Relaxed structures: I41/amd YSi2(001) on I-4 ZnAl2Se4(001)

4 cells of YSi2(001) on 2 of ZnAl2Se4(001), with [100] along [110]; the film is strained by −0.8% and −0.8% in the plane and +1.3% along its normal. The learned potential PET-MAD placed the film on the substrate, for up to three pairs of terminations. DFT then relaxed up to 6 Å on each side of the interface, with the rest of the substrate held and the rest of the film rigid, and the same atoms of each slab alone.

The interface (16 Al, 32 Se, 32 Si, 16 Y and 8 Zn atoms), relaxed in r2SCAN+rVV10:
104
Lattice="5.5429 5.5429 0 -5.5429 5.5429 0 0 0 48" pbc="T T F"
Se -1.39 4.227 6.679
Se -4.158 6.855 6.678
Se 1.331 6.907 7.018
Se -1.336 9.724 7.018
Zn -2.77 3.084 8.171
Al -5.26 5.55 8.208
Al -0.287 5.534 8.208
Al 2.771 5.547 8.204
Zn -2.784 8.005 8.174
Se -1.294 1.346 9.627
Se 1.293 4.197 9.624
Se -1.47 6.825 9.848
Se -4.074 4.261 9.85
Al -0.002 8.313 11.01
Al -0.002 2.77 11.129
Se -1.46 4.175 12.31
Se 4.083 4.175 12.31
Se -4.083 6.911 12.31
Se 1.46 6.911 12.31
Zn 0 0 13.745
Al -2.771 2.772 13.745
Al 2.771 2.771 13.745
Zn 0 5.543 13.745
Se -1.368 1.46 15.18
Se 1.368 4.083 15.18
Se -1.368 7.003 15.18
Se 1.368 9.626 15.18
Al -2.772 5.543 16.458
Al 2.771 5.543 16.458
Se 1.312 1.403 17.736
Se -1.312 4.14 17.736
Se 1.312 6.946 17.736
Se -1.312 9.683 17.736
Al 0 0 19.171
Zn -2.771 2.772 19.171
Zn 2.771 2.771 19.171
Al 0 5.543 19.171
Se -4.14 4.231 20.605
Se 1.403 4.231 20.605
Se -1.403 6.855 20.605
Se 4.14 6.855 20.605
Al 0 2.772 21.89
Al 0 8.315 21.899
Se -1.474 4.178 23.15
Se 4.057 4.2 23.126
Se -4.068 6.908 23.15
Se 1.486 6.887 23.126
Zn -0.097 0.101 24.565
Al 2.712 2.849 24.598
Zn 0.098 5.443 24.565
Al 2.832 8.239 24.598
Se -1.278 7.046 25.903
Se 1.281 9.586 25.904
Se 1.445 4.154 26.076
Se 4.1 6.935 26.076
Al -2.77 5.545 26.933
Si 1.334 1.437 28.3
Si -1.33 4.113 28.301
Si 1.321 6.994 28.339
Si -1.317 9.642 28.339
Y 1.417 4.179 29.046
Y 4.129 6.914 29.046
Y -1.367 6.957 29.424
Y 1.372 9.68 29.425
Si 1.374 1.403 30.589
Si -1.369 4.151 30.59
Si 4.106 4.218 30.612
Si 1.441 6.879 30.612
Si -0.012 0.029 31.899
Si -2.737 2.757 31.888
Si 2.747 2.792 31.889
Si 0.021 5.52 31.898
Y 0.005 2.775 33.092
Y -2.766 5.547 33.131
Y 2.777 5.546 33.135
Y 0.005 8.318 33.16
Si -2.768 2.774 34.244
Si -5.539 5.545 34.244
Si 0.004 5.545 34.244
Si -2.768 8.317 34.244
Si -1.375 1.396 35.527
Si -4.147 4.168 35.527
Si 1.396 4.168 35.527
Si -1.375 6.939 35.527
Y 1.395 1.396 36.647
Y -1.376 4.167 36.647
Y 4.167 4.167 36.647
Y 1.395 6.939 36.647
Si -1.375 1.394 37.847
Si -4.147 4.165 37.847
Si 1.396 4.165 37.847
Si -1.376 6.937 37.847
Si 0.005 2.785 39.117
Si -2.766 5.556 39.117
Si 2.777 5.556 39.117
Si 0.005 8.328 39.117
Y 0.008 0.008 40.305
Y -2.763 2.78 40.305
Y 2.78 2.78 40.305
Y 0.008 5.551 40.305
Si 0.005 2.776 41.41
Si -2.766 5.548 41.41
Si 2.777 5.548 41.41
Si 0.005 8.319 41.41

The strained slab of I41/amd YSi2(001) alone (32 Si and 16 Y atoms), relaxed in r2SCAN+rVV10:
48
Lattice="5.5429 5.5429 0 -5.5429 5.5429 0 0 0 26.88" pbc="T T F"
Si 1.389 1.389 6.892
Si -1.382 4.161 6.892
Si 4.16 4.161 6.892
Si 1.389 6.932 6.892
Y -1.383 1.391 7.994
Y -4.155 4.162 7.994
Y 1.388 4.162 7.994
Y -1.383 6.933 7.994
Si 1.388 1.392 9.164
Si -1.384 4.164 9.164
Si 4.159 4.164 9.164
Si 1.388 6.935 9.164
Si -2.764 2.774 10.464
Si -5.535 5.545 10.464
Si 0.007 5.545 10.464
Si -2.764 8.317 10.464
Y 0.008 2.774 11.678
Y -2.764 5.546 11.678
Y 2.779 5.546 11.678
Y 0.008 8.317 11.678
Si -2.766 2.773 12.794
Si -5.537 5.545 12.794
Si 0.006 5.545 12.794
Si -2.766 8.316 12.794
Si -1.373 1.395 14.077
Si -4.145 4.167 14.077
Si 1.398 4.167 14.077
Si -1.373 6.938 14.077
Y -1.374 4.166 15.197
Y -4.146 6.938 15.197
Y 1.397 6.938 15.197
Y -1.374 9.709 15.197
Si -1.373 1.393 16.396
Si -4.145 4.165 16.396
Si 1.398 4.165 16.396
Si -1.373 6.936 16.396
Si 0.007 2.784 17.666
Si -2.764 5.556 17.666
Si 2.779 5.556 17.666
Si 0.007 8.327 17.666
Y -2.761 2.779 18.855
Y -5.532 5.551 18.855
Y 0.01 5.551 18.855
Y -2.761 8.322 18.855
Si 0.008 2.775 19.959
Si -2.764 5.547 19.959
Si 2.779 5.547 19.959
Si 0.008 8.318 19.959
